Relaxed structures from a DFT study of H2O adsorbed on bare zinc-blende ZnS(110)

They can include metastable forms and reference structures, such as a clean host or a free molecule. Learned potentials proposed many of the starting structures, and made any amorphous part.

A slab (H2OS30Zn30), relaxed in r2SCAN+rVV10 with the first 24 atoms held:
63
Lattice="11.3905 0 0 0 10.7391 0 0 0 25" pbc="T T F"
S 1.899 3.935 5
S 5.695 3.935 5.001
S 9.492 3.935 5
S 1.899 9.304 5
S 5.695 9.304 5.001
S 9.492 9.304 5
Zn 0 5.002 5.55
Zn 3.797 5.002 5.551
Zn 7.594 5.002 5.551
Zn 0 10.371 5.551
Zn 3.797 10.371 5.551
Zn 7.594 10.371 5.551
S 0 1.351 7.039
S 3.797 1.351 7.039
S 7.594 1.351 7.039
Zn 1.899 2.704 6.959
Zn 5.695 2.704 6.959
Zn 9.492 2.704 6.959
S 0 6.721 7.039
S 3.797 6.72 7.039
S 7.594 6.72 7.039
Zn 1.899 8.074 6.959
Zn 5.695 8.073 6.959
Zn 9.492 8.074 6.959
Zn 3.803 0.002 8.929
Zn 7.59 0.008 8.938
Zn 11.381 0.005 8.934
S 1.897 4 8.93
S 5.701 3.999 8.932
S 9.495 3.998 8.937
Zn 0.001 5.364 8.931
Zn 3.801 5.353 8.933
Zn 7.596 5.364 8.934
S 1.895 9.387 8.921
S 5.697 9.377 8.929
S 9.487 9.376 8.936
S 0.008 1.343 10.837
S 3.799 1.362 10.818
S 7.578 1.361 10.833
S 0.004 6.718 10.828
S 3.802 6.712 10.801
S 7.594 6.717 10.828
Zn 1.917 8.055 10.849
Zn 1.908 2.722 10.913
Zn 5.676 2.746 10.934
Zn 9.489 2.695 10.911
Zn 5.689 8.062 10.889
Zn 9.491 8.063 10.898
Zn 7.567 5.001 12.329
Zn 11.381 4.981 12.304
Zn 3.837 10.386 12.285
Zn 7.606 10.373 12.302
Zn 11.388 10.356 12.307
Zn 3.77 5.205 12.553
S 1.933 9.296 12.832
S 1.887 3.931 12.861
S 9.476 3.937 12.862
S 5.662 3.966 12.878
S 5.709 9.296 12.857
S 9.498 9.291 12.868
H 3.095 7.439 13.829
O 3.521 6.609 14.119
H 2.959 6.259 14.819
